Relaxed structures: I4/mmm In(110) on P21/m Ir4Si5(001)

11 cells of In(110) on 6 of Ir4Si5(001), with [2-21] along [010]; the film is strained by +4.0% and +1.1% in the plane and −4.1% along its normal. The learned potential PET-MAD placed the film on the substrate, for up to three pairs of terminations. DFT then relaxed up to 6 Å on each side of the interface, with the rest of the substrate held and the rest of the film rigid, and the same atoms of each slab alone.

The interface (In55Ir48Si60), relaxed in r2SCAN+rVV10:
163
Lattice="-10.8344 0 0 -3.6115 -11.7864 0 0 0 35.84" pbc="T T F"
Si -9.933 -7.551 6.835
Si -6.322 -7.551 6.835
Si -2.71 -7.551 6.835
Si -9.933 -1.658 6.835
Si -6.322 -1.658 6.835
Si -2.71 -1.658 6.835
Si -11.739 -10.389 7.718
Si -8.127 -10.389 7.718
Si -4.516 -10.389 7.718
Si -11.739 -4.495 7.718
Si -8.127 -4.495 7.718
Si -4.516 -4.495 7.718
Ir -11.738 -8.11 8.304
Ir -8.126 -8.11 8.304
Ir -4.515 -8.11 8.304
Ir -8.126 -2.217 8.304
Ir -4.515 -2.217 8.304
Ir -0.903 -2.217 8.304
Ir -13.546 -11.666 8.369
Ir -9.935 -11.666 8.369
Ir -6.324 -11.666 8.369
Ir -9.935 -5.772 8.369
Ir -6.324 -5.772 8.369
Ir -2.712 -5.772 8.369
Si -13.543 -9.383 9.39
Si -9.931 -9.383 9.39
Si -6.32 -9.383 9.39
Si -9.931 -3.49 9.39
Si -6.32 -3.49 9.39
Si -2.708 -3.49 9.39
Si -11.738 -6.48 10.173
Si -8.126 -6.48 10.173
Si -4.515 -6.48 10.173
Si -8.126 -0.587 10.173
Si -4.514 -0.587 10.173
Si -0.903 -0.587 10.173
Ir -13.545 -11.086 11.108
Ir -9.934 -11.086 11.108
Ir -6.322 -11.086 11.108
Ir -11.738 -8.734 11.085
Ir -8.126 -8.734 11.085
Ir -4.515 -8.734 11.085
Ir -9.934 -5.193 11.108
Ir -6.322 -5.193 11.108
Ir -2.711 -5.193 11.108
Ir -8.126 -2.841 11.085
Ir -4.515 -2.841 11.085
Ir -0.903 -2.841 11.085
Si -9.931 -7.45 11.994
Si -6.32 -7.45 11.994
Si -2.709 -7.45 11.994
Si -9.931 -1.557 11.994
Si -6.32 -1.557 11.994
Si -2.709 -1.557 11.994
Si -11.737 -10.467 12.758
Si -8.126 -10.467 12.758
Si -4.514 -10.467 12.758
Si -11.737 -4.574 12.758
Si -8.126 -4.574 12.758
Si -4.514 -4.574 12.758
Ir -13.541 -11.782 13.858
Ir -9.933 -11.775 13.86
Ir -6.321 -11.781 13.861
Ir -11.741 -8.207 13.869
Ir -8.123 -8.204 13.869
Ir -4.515 -8.211 13.87
Ir -9.931 -5.885 13.87
Ir -6.317 -5.886 13.868
Ir -2.709 -5.887 13.863
Ir -8.124 -2.315 13.884
Ir -4.52 -2.321 13.883
Ir -0.907 -2.324 13.879
Si -13.544 -9.522 14.425
Si -9.93 -9.512 14.423
Si -6.322 -9.521 14.427
Si -9.93 -3.628 14.442
Si -2.716 -3.633 14.444
Si -6.324 -3.634 14.451
Si -11.742 -6.363 15.473
Si -8.123 -6.354 15.47
Si -4.517 -6.363 15.466
Si -8.124 -0.453 15.476
Si -4.519 -0.461 15.469
Si -0.905 -0.467 15.464
Si -11.744 -8.951 16.189
Si -4.515 -8.958 16.19
Si -8.117 -8.935 16.191
Si -11.744 -3.075 16.199
Si -4.531 -3.068 16.208
Si -8.125 -3.04 16.212
Ir -13.54 -10.518 16.552
Ir -9.925 -10.499 16.551
Ir -6.331 -10.503 16.562
Ir -9.921 -4.605 16.589
Ir -6.344 -4.607 16.603
Ir -2.724 -4.635 16.581
Ir -11.769 -7.091 17.734
Ir -8.106 -7.071 17.732
Ir -4.509 -7.083 17.712
Ir -8.14 -1.192 17.747
Ir -4.502 -1.202 17.724
Ir -0.927 -1.203 17.716
Si -6.306 -8.568 18.043
Si -2.725 -8.596 18.04
Si -9.929 -8.548 18
Si -9.942 -2.671 18.039
Si -2.718 -2.707 18.024
Si -6.331 -2.673 18.069
In -13.656 -11.281 19.214
In -6.312 -11.296 19.215
In -9.888 -11.197 19.224
In -9.968 -5.467 19.249
In -6.249 -5.492 19.314
In -2.739 -5.502 19.28
In -4.483 -8.636 20.295
In -11.6 -8.408 20.294
In -8.19 -8.308 20.293
In -1.019 -2.448 20.318
In -4.634 -2.201 20.376
In -8.127 -1.897 20.471
In -4.549 -11.752 21.89
In -12.432 -10.737 21.887
In -7.363 -10.631 21.884
In -9.792 -3.848 21.872
In -6.552 -4.183 22.007
In -3.031 -4.047 21.956
In -2.647 -7.013 22.149
In -9.876 -6.751 22.122
In -6.201 -0.34 22.11
In -6.155 -7.254 22.384
In -13.755 -11.435 24.549
In -10.472 -10.364 24.549
In -7.189 -9.292 24.549
In -3.906 -8.22 24.549
In -11.457 -7.149 24.549
In -8.174 -6.077 24.549
In -4.891 -5.006 24.549
In -1.608 -3.935 24.549
In -9.159 -2.863 24.549
In -5.876 -1.792 24.549
In -2.593 -0.72 24.549
In -8.337 -11.44 26.788
In -5.054 -10.369 26.788
In -12.605 -9.297 26.788
In -9.322 -8.226 26.788
In -6.039 -7.154 26.788
In -2.756 -6.083 26.788
In -10.307 -5.011 26.788
In -7.024 -3.94 26.788
In -3.741 -2.868 26.788
In -11.292 -1.797 26.788
In -8.009 -0.725 26.788
In -13.754 -11.436 29.028
In -10.471 -10.365 29.028
In -7.188 -9.293 29.028
In -3.905 -8.222 29.028
In -11.456 -7.15 29.028
In -8.173 -6.079 29.028
In -4.89 -5.007 29.028
In -1.607 -3.936 29.028
In -9.158 -2.864 29.028
In -5.875 -1.793 29.028
In -2.591 -0.721 29.028

The strained slab of I4/mmm In(110) alone (In55), relaxed in r2SCAN+rVV10:
55
Lattice="-10.8344 0 0 -3.6115 -11.7864 0 0 0 22.4" pbc="T T F"
In -13.912 -11.421 6.724
In -10.579 -10.364 6.704
In -7.328 -9.279 6.717
In -4.051 -8.22 6.732
In -11.59 -7.117 6.721
In -8.297 -6.087 6.721
In -5.052 -5.02 6.727
In -1.749 -3.911 6.727
In -9.279 -2.849 6.72
In -6.034 -1.777 6.735
In -2.749 -0.712 6.713
In -8.464 -11.429 8.989
In -5.196 -10.371 8.982
In -12.721 -9.288 8.96
In -9.464 -8.223 8.979
In -6.179 -7.156 8.996
In -2.9 -6.075 8.981
In -10.435 -5.002 8.976
In -7.168 -3.934 8.984
In -3.89 -2.864 8.972
In -0.591 -1.792 8.977
In -8.156 -0.701 8.983
In -13.9 -11.434 11.216
In -10.617 -10.363 11.216
In -7.334 -9.291 11.216
In -4.051 -8.22 11.216
In -11.602 -7.148 11.216
In -8.319 -6.077 11.216
In -5.035 -5.005 11.216
In -1.752 -3.934 11.216
In -9.304 -2.862 11.216
In -6.02 -1.791 11.216
In -2.737 -0.719 11.216
In -8.482 -11.439 13.456
In -5.199 -10.368 13.456
In -12.75 -9.296 13.456
In -9.467 -8.225 13.456
In -6.184 -7.154 13.456
In -2.9 -6.082 13.456
In -10.452 -5.011 13.456
In -7.168 -3.939 13.456
In -3.885 -2.868 13.456
In -0.602 -1.796 13.456
In -8.153 -0.725 13.456
In -13.899 -11.435 15.696
In -10.616 -10.364 15.696
In -7.333 -9.292 15.696
In -4.049 -8.221 15.696
In -11.601 -7.149 15.696
In -8.317 -6.078 15.696
In -5.034 -5.006 15.696
In -1.751 -3.935 15.696
In -9.302 -2.864 15.696
In -6.019 -1.792 15.696
In -2.736 -0.721 15.696

The interface (In55Ir48Si60), relaxed in r2SCAN+rVV10:
163
Lattice="-10.8344 0 0 -3.6115 -11.7864 0 0 0 35.84" pbc="T T F"
Ir -11.735 -9.314 7.004
Ir -8.124 -9.314 7.004
Ir -4.512 -9.314 7.004
Ir -11.735 -3.421 7.004
Ir -8.124 -3.421 7.004
Ir -4.512 -3.421 7.004
Si -13.54 -10.866 7.09
Si -9.928 -10.866 7.09
Si -6.317 -10.866 7.09
Si -9.928 -4.973 7.09
Si -6.317 -4.973 7.09
Si -2.705 -4.973 7.09
Si -9.924 -7.57 7.805
Si -6.313 -7.57 7.805
Si -2.701 -7.57 7.805
Si -9.924 -1.677 7.805
Si -6.313 -1.677 7.805
Si -2.701 -1.677 7.805
Si -11.732 -10.385 8.966
Si -8.121 -10.385 8.966
Si -4.509 -10.385 8.966
Si -11.732 -4.492 8.966
Si -8.121 -4.492 8.966
Si -4.509 -4.492 8.966
Ir -13.54 -11.691 9.527
Ir -9.928 -11.691 9.527
Ir -6.316 -11.691 9.527
Ir -9.928 -5.798 9.527
Ir -6.316 -5.798 9.527
Ir -2.705 -5.798 9.527
Ir -11.735 -8.081 9.571
Ir -8.124 -8.081 9.571
Ir -4.512 -8.081 9.571
Ir -8.124 -2.188 9.571
Ir -4.512 -2.188 9.571
Ir -0.901 -2.188 9.571
Si -13.539 -9.365 10.595
Si -9.928 -9.365 10.595
Si -6.316 -9.365 10.595
Si -9.928 -3.471 10.595
Si -6.316 -3.471 10.595
Si -2.705 -3.471 10.595
Si -11.736 -6.498 11.386
Si -8.125 -6.498 11.386
Si -4.513 -6.498 11.386
Si -8.125 -0.605 11.386
Si -4.513 -0.605 11.386
Si -0.902 -0.605 11.386
Ir -13.543 -11.101 12.288
Ir -9.931 -11.101 12.288
Ir -6.32 -11.101 12.288
Ir -11.737 -8.739 12.306
Ir -8.126 -8.739 12.306
Ir -4.514 -8.739 12.306
Ir -9.931 -5.208 12.288
Ir -6.32 -5.208 12.288
Ir -2.709 -5.208 12.288
Ir -8.126 -2.846 12.306
Ir -4.514 -2.846 12.306
Ir -0.903 -2.846 12.306
Si -9.932 -7.467 13.172
Si -6.319 -7.467 13.172
Si -2.709 -7.468 13.173
Si -9.933 -1.575 13.178
Si -6.319 -1.576 13.175
Si -2.708 -1.579 13.172
Si -11.737 -10.461 13.968
Si -8.126 -10.463 13.956
Si -4.513 -10.462 13.961
Si -11.742 -4.56 13.966
Si -8.129 -4.564 13.967
Si -4.511 -4.566 13.968
Ir -13.544 -11.781 14.985
Ir -9.928 -11.785 14.981
Ir -9.94 -5.887 14.978
Ir -6.32 -5.889 14.979
Ir -2.701 -5.894 14.982
Ir -2.714 0 14.974
Ir -8.13 -2.318 15.149
Ir -11.732 -8.222 15.165
Ir -8.116 -8.214 15.15
Ir -4.519 -8.218 15.162
Ir -4.509 -2.336 15.167
Ir -0.912 -2.329 15.17
Si -13.549 -9.533 15.697
Si -9.913 -9.536 15.687
Si -6.317 -9.544 15.688
Si -2.707 -3.652 15.721
Si -9.937 -3.637 15.704
Si -6.327 -3.639 15.703
Si -11.735 -6.289 16.598
Si -8.134 -6.295 16.567
Si -4.519 -6.286 16.577
Si -8.116 -0.412 16.592
Si -4.508 -0.417 16.576
Si -0.917 -0.397 16.573
Si -11.722 -9.129 17.5
Si -8.078 -9.082 17.523
Si -4.541 -9.115 17.544
Si -8.159 -3.151 17.54
Si -11.745 -3.248 17.581
Si -4.51 -3.233 17.563
Ir -13.534 -10.803 17.689
Ir -9.884 -10.783 17.687
Ir -6.337 -10.837 17.672
Ir -9.89 -4.923 17.68
Ir -6.368 -4.913 17.679
Ir -2.738 -4.947 17.698
In -0.675 -0.962 19.217
In -11.684 -6.811 19.256
In -7.96 -6.805 19.295
In -4.785 -6.835 19.253
In -4.637 -0.909 19.256
In -8.039 -0.632 19.323
In -6.456 -3.37 19.92
In -13.493 -9.415 20.032
In -9.778 -9.322 19.955
In -6.121 -10.269 20.267
In -2.905 -4.506 20.339
In -10.002 -4.316 20.266
In -1.131 -2.643 21.651
In -8.633 -2.13 21.788
In -4.529 -7.931 22.02
In -3.718 -0.767 22.018
In -3.872 -11.349 22.073
In -11.462 -10.465 22.081
In -8.387 -5.834 22.145
In -7.855 -8.979 22.216
In -12.016 -6.769 22.221
In -5.242 -4.72 22.196
In -8.94 -11.161 24.307
In -5.656 -10.089 24.307
In -13.208 -9.018 24.307
In -9.925 -7.946 24.307
In -6.641 -6.875 24.307
In -3.358 -5.803 24.307
In -10.91 -4.732 24.307
In -7.626 -3.66 24.307
In -4.343 -2.589 24.307
In -1.06 -1.517 24.307
In -8.611 -0.446 24.307
In -3.521 -11.166 26.546
In -11.073 -10.095 26.546
In -7.79 -9.023 26.546
In -4.506 -7.952 26.546
In -12.058 -6.88 26.546
In -8.774 -5.809 26.546
In -5.491 -4.737 26.546
In -2.208 -3.666 26.546
In -9.759 -2.594 26.546
In -6.476 -1.523 26.546
In -3.193 -0.451 26.546
In -8.938 -11.162 28.786
In -5.655 -10.091 28.786
In -13.206 -9.019 28.786
In -9.923 -7.948 28.786
In -6.64 -6.876 28.786
In -3.357 -5.805 28.786
In -10.908 -4.733 28.786
In -7.625 -3.662 28.786
In -4.342 -2.59 28.786
In -1.059 -1.519 28.786
In -8.61 -0.447 28.786

The interface (In55Ir48Si60), relaxed in r2SCAN+rVV10:
163
Lattice="-10.8344 0 0 -3.6115 -11.7864 0 0 0 35.84" pbc="T T F"
Si -11.737 -11.288 6.91
Si -8.126 -11.288 6.91
Si -4.514 -11.288 6.91
Si -11.737 -5.395 6.91
Si -8.126 -5.395 6.91
Si -4.514 -5.395 6.91
Ir -9.932 -6.827 7.265
Ir -6.321 -6.827 7.265
Ir -2.71 -6.827 7.265
Ir -9.932 -0.933 7.265
Ir -6.321 -0.933 7.265
Ir -2.71 -0.933 7.265
Ir -11.739 -9.333 8.331
Ir -8.128 -9.333 8.331
Ir -4.516 -9.333 8.331
Ir -11.739 -3.44 8.331
Ir -8.128 -3.44 8.331
Ir -4.516 -3.44 8.331
Si -13.544 -10.863 8.68
Si -9.933 -10.863 8.68
Si -6.322 -10.863 8.68
Si -9.933 -4.97 8.68
Si -6.322 -4.97 8.68
Si -2.71 -4.97 8.68
Si -9.931 -7.645 9.43
Si -6.319 -7.645 9.43
Si -2.708 -7.645 9.43
Si -9.931 -1.752 9.43
Si -6.319 -1.752 9.43
Si -2.708 -1.752 9.43
Si -11.736 -10.344 10.445
Si -8.125 -10.344 10.445
Si -4.513 -10.344 10.445
Si -11.736 -4.451 10.445
Si -8.125 -4.451 10.445
Si -4.513 -4.451 10.445
Ir -13.543 -11.661 11.014
Ir -9.932 -11.661 11.014
Ir -6.32 -11.661 11.014
Ir -9.932 -5.768 11.014
Ir -6.32 -5.768 11.014
Ir -2.709 -5.768 11.014
Ir -11.739 -8.081 11.057
Ir -8.128 -8.081 11.057
Ir -4.516 -8.081 11.057
Ir -8.128 -2.188 11.057
Ir -4.516 -2.188 11.057
Ir -0.905 -2.188 11.057
Si -13.543 -9.373 12.127
Si -9.932 -9.373 12.127
Si -6.32 -9.373 12.127
Si -9.931 -3.48 12.127
Si -6.32 -3.48 12.127
Si -2.709 -3.48 12.127
Si -11.743 -6.488 12.908
Si -8.119 -6.488 12.906
Si -4.514 -6.49 12.909
Si -8.124 -0.6 12.904
Si -4.513 -0.61 12.909
Si -0.902 -0.602 12.904
Ir -13.541 -11.099 13.795
Ir -9.927 -11.099 13.792
Ir -6.319 -11.102 13.795
Ir -11.741 -8.745 13.806
Ir -8.116 -8.743 13.806
Ir -4.513 -8.739 13.811
Ir -9.929 -5.206 13.795
Ir -6.314 -5.202 13.817
Ir -2.713 -5.203 13.821
Ir -8.119 -2.853 13.81
Ir -4.512 -2.861 13.825
Ir -0.903 -2.855 13.81
Si -9.927 -7.465 14.691
Si -6.319 -7.451 14.722
Si -2.706 -7.454 14.723
Si -9.928 -1.569 14.702
Si -6.317 -1.57 14.708
Si -2.706 -1.573 14.71
Si -11.735 -10.45 15.476
Si -4.512 -10.452 15.475
Si -8.122 -10.448 15.477
Si -11.736 -4.551 15.496
Si -4.518 -4.559 15.534
Si -8.118 -4.537 15.496
Ir -9.931 -11.75 16.54
Ir -6.319 -11.751 16.546
Ir -13.539 -11.746 16.546
Ir -9.918 -5.859 16.534
Ir -11.736 -8.221 16.558
Ir -8.111 -8.216 16.565
Ir -4.512 -8.208 16.562
Ir -6.348 -5.852 16.594
Ir -2.688 -5.859 16.596
Ir -8.132 -2.304 16.578
Ir -4.516 -2.307 16.589
Ir -0.896 -2.311 16.573
Si -9.922 -9.509 17.233
Si -6.308 -9.514 17.242
Si -9.925 -3.618 17.228
Si -13.559 -9.509 17.251
Si -6.334 -3.58 17.27
Si -2.695 -3.582 17.255
Si -8.121 -0.368 18.039
Si -0.901 -0.39 18.022
Si -4.509 -0.343 18.038
Si -11.635 -6.384 18.087
Si -8.217 -6.396 18.112
Si -4.53 -6.372 18.072
In -11.891 -8.915 19.41
In -4.476 -2.787 19.431
In -8.048 -8.988 19.452
In -4.744 -8.75 19.494
In -11.464 -2.897 19.469
In -8.367 -2.8 19.511
In -2.615 -5.203 19.782
In -6.451 -5.189 19.875
In -9.927 -6.474 20.375
In -11.368 -11.669 20.65
In -4.435 -11.646 20.593
In -8.494 -11.734 20.669
In -4.417 -6.477 21.925
In -2.965 -9.384 21.995
In -2.089 -2.305 22.137
In -7.399 -7.582 22.155
In -10.622 -8.894 22.287
In -8.525 -4.383 22.256
In -5.306 -3.13 22.347
In -9.595 -1.221 22.41
In -6.543 -10.804 22.528
In -11.917 -5.468 22.459
In -11.986 -10.806 24.531
In -8.703 -9.734 24.531
In -5.42 -8.663 24.531
In -12.971 -7.591 24.531
In -9.688 -6.52 24.531
In -6.404 -5.449 24.531
In -3.121 -4.377 24.531
In -10.673 -3.305 24.531
In -7.389 -2.234 24.531
In -4.106 -1.163 24.531
In -0.823 -0.091 24.531
In -6.568 -10.811 26.77
In -3.284 -9.74 26.77
In -10.836 -8.668 26.77
In -7.553 -7.597 26.77
In -4.269 -6.525 26.77
In -11.821 -5.454 26.77
In -8.537 -4.382 26.77
In -5.254 -3.311 26.77
In -1.971 -2.239 26.77
In -9.522 -1.168 26.77
In -6.239 -0.096 26.77
In -11.985 -10.807 29.01
In -8.701 -9.736 29.01
In -5.418 -8.664 29.01
In -12.97 -7.593 29.01
In -9.686 -6.521 29.01
In -6.403 -5.45 29.01
In -3.12 -4.378 29.01
In -10.671 -3.307 29.01
In -7.388 -2.235 29.01
In -4.105 -1.164 29.01
In -0.822 -0.092 29.01
